Relaxed structures: I41/amd BaCu2O2(112) on Amm2 La4O4Se3(100)

2 cells of BaCu2O2(112) on 4 of La4O4Se3(100), with [1-10] along [010]; the film is strained by +2.3% and +1.7% in the plane and −2.4% along its normal. The learned potential PET-MAD placed the film on the substrate, for up to three pairs of terminations. DFT then relaxed up to 6 Å on each side of the interface, with the rest of the substrate held and the rest of the film rigid, and the same atoms of each slab alone.

The interface (24 Ba, 48 Cu, 48 La, 96 O and 36 Se atoms), relaxed in r2SCAN+rVV10:
252
Lattice="8.1841 0 0 0 13.1573 0 0 0 57.6" pbc="T T F"
Se 0.004 4.23 6.644
Se 4.096 4.23 6.644
La 2.042 6.56 6.928
La 6.134 6.56 6.928
O 4.091 7.724 6.878
O 8.183 7.724 6.878
La 2.044 2.468 8.543
La 6.136 2.468 8.543
O 0.001 1.398 8.739
O 4.093 1.398 8.739
La 4.089 9.019 8.805
La 8.181 9.019 8.805
O 2.045 7.853 8.857
O 6.137 7.853 8.857
Se 0 4.755 9.448
Se 4.092 4.755 9.448
Se 2.048 11.379 9.553
Se 6.14 11.379 9.553
La -0.001 0.333 10.766
La 4.091 0.333 10.766
O 2.045 1.597 10.832
O 6.137 1.597 10.832
La 2.046 6.714 10.946
La 6.138 6.714 10.946
O 4.09 8.06 10.921
O 8.182 8.06 10.921
Se 0 4.714 12.08
Se 4.092 4.714 12.08
Se 2.046 11.293 12.08
Se 6.138 11.293 12.08
O 0 1.182 13.023
O 4.092 1.182 13.023
O 2.046 7.76 13.023
O 6.138 7.76 13.023
La 2.046 2.442 13.084
La 6.138 2.442 13.084
La 0 9.021 13.084
La 4.092 9.021 13.084
La 0 0 15.103
La 4.092 0 15.103
O 2.046 1.143 15.103
O 6.138 1.143 15.103
Se 0 4.079 15.103
Se 4.092 4.079 15.103
La 2.046 6.578 15.103
La 6.138 6.578 15.103
O 0 7.721 15.103
O 4.092 7.721 15.103
Se 2.046 10.658 15.103
Se 6.138 10.658 15.103
La 2.046 2.442 17.122
La 6.138 2.442 17.122
La 0 9.021 17.122
La 4.092 9.021 17.122
O 0 1.182 17.184
O 4.092 1.182 17.184
O 2.046 7.76 17.184
O 6.138 7.76 17.184
Se 0 4.714 18.127
Se 4.092 4.714 18.127
Se 2.046 11.293 18.127
Se 6.138 11.293 18.127
La 0 0.24 19.371
La 4.092 0.24 19.371
O 2.046 1.531 19.371
O 6.138 1.531 19.371
La 2.046 6.819 19.371
La 6.138 6.819 19.371
O 0 8.11 19.371
O 4.092 8.11 19.371
Se 0 4.714 20.614
Se 4.092 4.714 20.614
Se 2.046 11.293 20.614
Se 6.138 11.293 20.614
O 0 1.182 21.557
O 4.092 1.182 21.557
La 2.046 2.442 21.619
La 6.138 2.442 21.619
O 2.046 7.76 21.557
O 6.138 7.76 21.557
La 0 9.021 21.619
La 4.092 9.021 21.619
La 0 0 23.638
La 4.092 0 23.638
O 2.046 1.143 23.638
O 6.138 1.143 23.638
Se 0 4.079 23.638
Se 4.092 4.079 23.638
La 2.046 6.578 23.638
La 6.138 6.578 23.638
O 0 7.721 23.638
O 4.092 7.721 23.638
Se 2.046 10.658 23.638
Se 6.138 10.658 23.638
O 0 1.182 25.718
O 4.092 1.182 25.718
La 2.046 2.442 25.657
La 6.138 2.442 25.657
O 2.046 7.76 25.718
O 6.138 7.76 25.718
La 0 9.021 25.657
La 4.092 9.021 25.657
Se 2.06 11.238 26.701
Se 8.171 4.635 26.778
Se 6.142 11.169 26.948
Se 4.112 4.525 27.175
La 0.035 0.208 27.8
La 4.072 0.227 27.819
O 2.05 1.487 27.783
O 6.151 1.467 27.779
O 0 8.118 27.834
O 4.079 8.11 27.895
La 2.017 6.898 27.951
La 6.158 6.94 27.984
Se 0.006 4.879 29.234
Se 2.068 11.218 29.183
Se 6.186 11.279 29.437
Se 4.106 4.999 29.577
O 8.181 1.442 29.768
O 4.133 1.454 29.809
La 6.159 2.553 29.888
La 2.049 2.581 30.071
O 1.98 7.781 30.051
O 6.158 7.876 30.085
La 4.036 8.601 30.463
La 0.01 8.689 30.632
O 2.036 0.72 31.446
La 0.027 13.014 31.472
La 4.195 12.979 31.502
O 6.238 1.182 31.779
Se 2.066 10.547 32.36
O 1.81 3.484 32.497
O 4.028 7.386 32.525
O 8.034 7.853 32.815
Se 6.488 11.124 33.031
Cu 2.731 1.99 33.111
Cu 2.641 8.429 33.256
O 3.825 0.566 33.579
Ba 3.48 5.134 33.729
Cu 0.704 3.295 33.952
Cu 0.803 6.972 34.055
Cu 0.615 9.568 34.092
Ba 5.853 8.085 34.169
Ba 5.893 1.616 34.398
Cu 0.161 12.045 34.417
Ba 3.719 11.554 34.861
O 7.922 3.131 35.503
O 1.683 6.178 35.458
Cu 2.498 1.246 35.608
Cu 6.772 4.544 35.608
O 1.395 12.861 35.578
O 5.659 5.971 35.695
Cu 2.688 7.696 35.727
O 7.885 9.51 35.822
O 3.608 2.73 35.892
O 3.631 9.229 35.926
Cu 6.793 10.985 36.041
O 5.965 12.657 36.029
Ba 1.744 4.142 37.173
Cu 4.705 5.778 37.248
Ba 7.915 0.948 37.3
Cu 4.696 2.465 37.333
Ba 7.817 7.374 37.269
Cu 4.74 9.002 37.328
Ba 1.536 10.701 37.369
Cu 4.889 12.46 37.465
Cu 2.706 0.528 38.837
O 5.824 2.265 38.765
Cu 6.795 3.818 38.831
O 3.76 5.603 38.825
Cu 2.706 7.106 38.837
O 5.824 8.844 38.765
Cu 6.795 10.396 38.831
O 3.76 12.181 38.825
O 1.653 2.032 38.852
O 7.774 5.365 38.904
O 1.653 8.61 38.852
O 7.774 11.944 38.904
Ba 5.752 0.176 40.373
Cu 0.657 1.818 40.369
Ba 3.756 3.461 40.362
Cu 0.658 5.102 40.367
Ba 5.752 6.755 40.373
Cu 0.657 8.396 40.369
Ba 3.756 10.04 40.362
Cu 0.658 11.681 40.367
O 1.732 4.844 41.828
O 1.732 11.423 41.828
O 7.852 1.603 41.888
Cu 6.798 3.106 41.901
O 5.745 4.61 41.915
Cu 2.703 6.396 41.894
O 7.852 8.181 41.888
Cu 6.798 9.685 41.901
O 5.745 11.189 41.915
Cu 2.703 12.975 41.894
O 3.682 1.365 41.967
O 3.682 7.944 41.967
Cu 4.75 1.102 43.43
Ba 1.66 2.755 43.436
Cu 4.749 4.396 43.432
Ba 7.848 6.04 43.425
Cu 4.75 7.681 43.43
Ba 1.66 9.333 43.436
Cu 4.749 10.975 43.432
Ba 7.848 12.619 43.425
O 5.824 0.844 44.892
O 5.824 7.423 44.892
O 1.653 0.61 44.978
Cu 6.795 2.396 44.957
O 7.774 3.944 45.03
O 3.76 4.181 44.951
Cu 2.706 5.685 44.964
O 1.653 7.189 44.978
Cu 6.795 8.975 44.957
O 7.774 10.522 45.03
O 3.76 10.76 44.951
Cu 2.706 12.264 44.964
Cu 0.674 0.323 46.481
Ba 3.692 2.083 46.505
Ba 5.759 5.377 46.538
Cu 0.674 6.902 46.481
Ba 3.692 8.661 46.505
Ba 5.759 11.955 46.538
Cu 0.571 3.63 46.555
Cu 0.571 10.208 46.555
Cu 6.99 1.819 47.618
Cu 6.99 8.398 47.618
O 7.822 0.159 47.955
O 5.74 3.215 47.977
O 1.662 3.373 48.01
Cu 2.517 4.984 47.996
O 3.484 6.529 48.03
O 7.822 6.737 47.955
O 5.74 9.794 47.977
O 1.662 9.951 48.01
Cu 2.517 11.562 47.996
O 3.484 13.108 48.03
Cu 5.285 1.994 49.314
Cu 5.285 8.573 49.314
Cu 4.472 6.354 49.55
Cu 4.472 12.932 49.55
Ba 1.47 1.369 49.589
Ba 1.47 7.948 49.589
Ba 7.315 4.495 49.873
Ba 7.315 11.074 49.873
O 7.778 2.306 50.859
O 5.593 6.068 50.906
O 7.778 8.884 50.859
O 5.593 12.646 50.906
Cu 6.571 1.002 50.979
Cu 6.571 7.58 50.979

The strained slab of I41/amd BaCu2O2(112) alone (24 Ba, 48 Cu and 48 O atoms), relaxed in r2SCAN+rVV10:
120
Lattice="8.1841 0 0 0 13.1573 0 0 0 32" pbc="T T F"
Cu 2.479 1.986 6.93
Cu 2.478 8.567 6.932
O 1.51 3.502 6.984
O 1.512 10.084 6.987
O 3.672 0.671 7.07
O 3.669 7.249 7.07
Ba 3.268 5.048 8.065
Ba 3.272 11.627 8.066
Cu 0.414 3.17 8.337
Cu 0.413 9.75 8.337
Ba 5.547 1.58 8.355
Ba 5.545 8.156 8.355
Cu 1.271 0.977 8.631
Cu 1.268 7.556 8.63
O 7.593 2.985 9.84
O 5.692 6.089 9.828
O 7.591 9.564 9.839
O 5.691 12.669 9.828
Cu 6.599 4.511 9.873
O 1.694 6.301 9.935
Cu 6.598 11.091 9.872
O 1.698 12.88 9.938
O 3.714 2.823 9.989
O 3.712 9.399 9.99
Cu 2.926 1.138 10.337
Cu 2.923 7.714 10.337
Cu 4.683 5.88 11.348
Cu 4.683 12.459 11.348
Ba 7.798 0.853 11.399
Cu 4.805 2.624 11.419
Ba 1.66 4.14 11.378
Ba 7.797 7.431 11.399
Cu 4.804 9.201 11.419
Ba 1.659 10.718 11.377
Cu 2.726 0.547 12.941
O 5.844 2.285 12.868
Cu 6.814 3.837 12.934
O 3.779 5.622 12.928
Cu 2.726 7.126 12.941
O 5.844 8.864 12.868
Cu 6.814 10.416 12.934
O 3.779 12.201 12.928
O 1.673 2.051 12.955
O 7.793 5.385 13.007
O 1.673 8.63 12.955
O 7.793 11.963 13.007
Ba 5.772 0.196 14.476
Cu 0.677 1.837 14.472
Ba 3.776 3.481 14.465
Cu 0.678 5.122 14.47
Ba 5.772 6.774 14.476
Cu 0.677 8.416 14.472
Ba 3.776 10.06 14.465
Cu 0.678 11.7 14.47
O 1.752 4.864 15.931
O 1.752 11.442 15.931
O 7.871 1.622 15.991
Cu 6.818 3.126 16.004
O 5.765 4.63 16.018
Cu 2.723 6.416 15.997
O 7.871 8.201 15.991
Cu 6.818 9.705 16.004
O 5.765 11.209 16.018
Cu 2.723 12.995 15.997
O 3.701 1.385 16.07
O 3.701 7.963 16.07
Cu 4.77 1.122 17.533
Ba 1.68 2.774 17.539
Cu 4.769 4.416 17.535
Ba 7.868 6.06 17.528
Cu 4.77 7.7 17.533
Ba 1.68 9.353 17.539
Cu 4.769 10.994 17.535
Ba 7.868 12.638 17.528
O 5.844 0.863 18.995
O 5.844 7.442 18.995
O 1.673 0.63 19.081
Cu 6.814 2.416 19.06
O 7.793 3.963 19.133
O 3.779 4.201 19.054
Cu 2.726 5.705 19.067
O 1.673 7.208 19.081
Cu 6.814 8.995 19.06
O 7.793 10.542 19.133
O 3.779 10.78 19.054
Cu 2.726 12.283 19.067
Cu 0.694 0.343 20.584
Ba 3.711 2.102 20.609
Ba 5.779 5.396 20.641
Cu 0.694 6.921 20.584
Ba 3.711 8.681 20.609
Ba 5.779 11.975 20.641
Cu 0.59 3.649 20.658
Cu 0.59 10.228 20.658
Cu 7.009 1.838 21.721
Cu 7.009 8.417 21.721
O 7.842 0.178 22.058
O 5.76 3.235 22.08
O 1.682 3.392 22.113
Cu 2.537 5.003 22.099
O 3.503 6.548 22.133
O 7.842 6.757 22.058
O 5.76 9.814 22.08
O 1.682 9.971 22.113
Cu 2.537 11.582 22.099
O 3.503 13.127 22.133
Cu 5.305 2.014 23.417
Cu 5.305 8.593 23.417
Ba 1.489 1.389 23.692
Cu 4.492 6.373 23.653
Ba 1.489 7.967 23.692
Cu 4.492 12.952 23.653
Ba 7.335 4.515 23.976
Ba 7.335 11.093 23.976
O 7.798 2.325 24.962
O 5.612 6.087 25.009
O 7.798 8.904 24.962
O 5.612 12.666 25.009
Cu 6.591 1.021 25.082
Cu 6.591 7.6 25.082
